Relaxed structures: Cr(110) on SrO-ended SrTiO3(001) (cubic perovskite structure)

The metal film is strained to fit the substrate, and the learned potential PET-MAD placed it. DFT then relaxed the substrate's upper half and the film's two nearest planes, with the rest of the film rigid.

The substrate's slab alone (45 O, 15 Sr and 15 Ti atoms), relaxed in r2SCAN+rVV10:
75
Lattice="3.8971 7.7941 0 -7.7941 3.8971 0 0 0 29.0958" pbc="T T F"
O -0.046 1.911 5.501
O -5.888 3.857 5.5
O -1.991 3.857 5.5
O 1.906 3.857 5.5
O -3.943 5.808 5.501
O -0.046 5.808 5.501
O -1.991 7.754 5.5
O 1.906 7.754 5.5
O -3.943 9.705 5.501
O -0.046 9.705 5.501
Ti -1.901 1.997 5.595
Ti -5.798 5.894 5.595
Ti -1.901 5.894 5.595
Ti 1.996 5.894 5.595
Ti -1.901 9.791 5.595
Sr -7.781 3.912 7.338
Sr -3.884 3.912 7.338
Sr 0.014 3.912 7.338
Sr -3.884 7.809 7.338
Sr 0.014 7.809 7.338
O -1.96 1.939 7.431
O -5.857 5.836 7.431
O -1.96 5.836 7.431
O 1.937 5.836 7.431
O -1.96 9.733 7.431
O -3.897 1.949 9.405
Ti -1.949 1.949 9.405
O 0 1.949 9.405
O -5.846 3.897 9.405
O -1.949 3.897 9.405
O 1.949 3.897 9.405
Ti -5.846 5.846 9.405
O -3.897 5.846 9.405
Ti -1.949 5.846 9.405
O 0 5.846 9.405
Ti 1.949 5.846 9.405
O -1.949 7.794 9.405
O 1.949 7.794 9.405
O -3.897 9.743 9.405
Ti -1.949 9.743 9.405
O -1.95 1.948 11.322
Sr -3.898 3.896 11.27
Sr -0.001 3.896 11.27
O -5.847 5.845 11.322
O -1.95 5.845 11.322
O 1.948 5.845 11.322
Sr -3.898 7.793 11.27
Sr -0.001 7.793 11.27
Sr 3.896 7.793 11.27
O -1.95 9.742 11.322
O -3.898 1.948 13.283
Ti -1.949 1.948 13.334
O -0.001 1.948 13.283
O -5.846 3.897 13.283
O -1.949 3.897 13.283
O 1.948 3.897 13.283
Ti -5.846 5.845 13.334
O -3.898 5.845 13.283
Ti -1.949 5.845 13.334
O -0.001 5.845 13.283
Ti 1.948 5.845 13.334
O -1.949 7.794 13.283
O 1.948 7.794 13.283
O -3.898 9.742 13.283
Ti -1.949 9.742 13.334
Sr -3.898 3.896 15.027
Sr -0.001 3.896 15.027
Sr -3.898 7.793 15.027
Sr -0.001 7.793 15.027
Sr 3.896 7.793 15.027
O -1.949 1.948 15.232
O -5.846 5.846 15.232
O -1.949 5.846 15.232
O 1.948 5.846 15.232
O -1.949 9.743 15.232

The strained film alone (48 Cr atoms), relaxed in r2SCAN+rVV10:
48
Lattice="3.8971 7.7941 0 -7.7941 3.8971 0 0 0 29.0958" pbc="T T F"
Cr -1.142 1.618 17.569
Cr -3.74 2.917 17.569
Cr 1.131 2.917 17.569
Cr -6.338 4.216 17.569
Cr -1.467 4.216 17.569
Cr -4.065 5.515 17.569
Cr 0.806 5.515 17.569
Cr -1.792 6.814 17.569
Cr 3.08 6.814 17.569
Cr -4.39 8.113 17.569
Cr 0.482 8.113 17.569
Cr -2.116 9.412 17.569
Cr 0.157 0.968 19.634
Cr -2.441 2.267 19.634
Cr -5.039 3.566 19.634
Cr -0.168 3.566 19.634
Cr -2.766 4.865 19.634
Cr 2.105 4.865 19.634
Cr -5.364 6.164 19.634
Cr -0.493 6.164 19.634
Cr -3.091 7.463 19.634
Cr 1.781 7.463 19.634
Cr -0.817 8.762 19.634
Cr -3.416 10.061 19.634
Cr -1.142 1.618 21.706
Cr -3.74 2.917 21.706
Cr 1.131 2.917 21.706
Cr -6.338 4.216 21.706
Cr -1.467 4.216 21.706
Cr -4.065 5.515 21.706
Cr 0.806 5.515 21.706
Cr -1.792 6.814 21.706
Cr 3.08 6.814 21.706
Cr -4.39 8.113 21.706
Cr 0.481 8.113 21.706
Cr -2.116 9.412 21.706
Cr 0.157 0.968 23.788
Cr -2.441 2.267 23.788
Cr -5.039 3.566 23.788
Cr -0.168 3.566 23.788
Cr -2.766 4.865 23.788
Cr 2.105 4.865 23.788
Cr -5.364 6.164 23.788
Cr -0.493 6.164 23.788
Cr -3.091 7.463 23.788
Cr 1.78 7.463 23.788
Cr -0.818 8.762 23.788
Cr -3.416 10.061 23.788
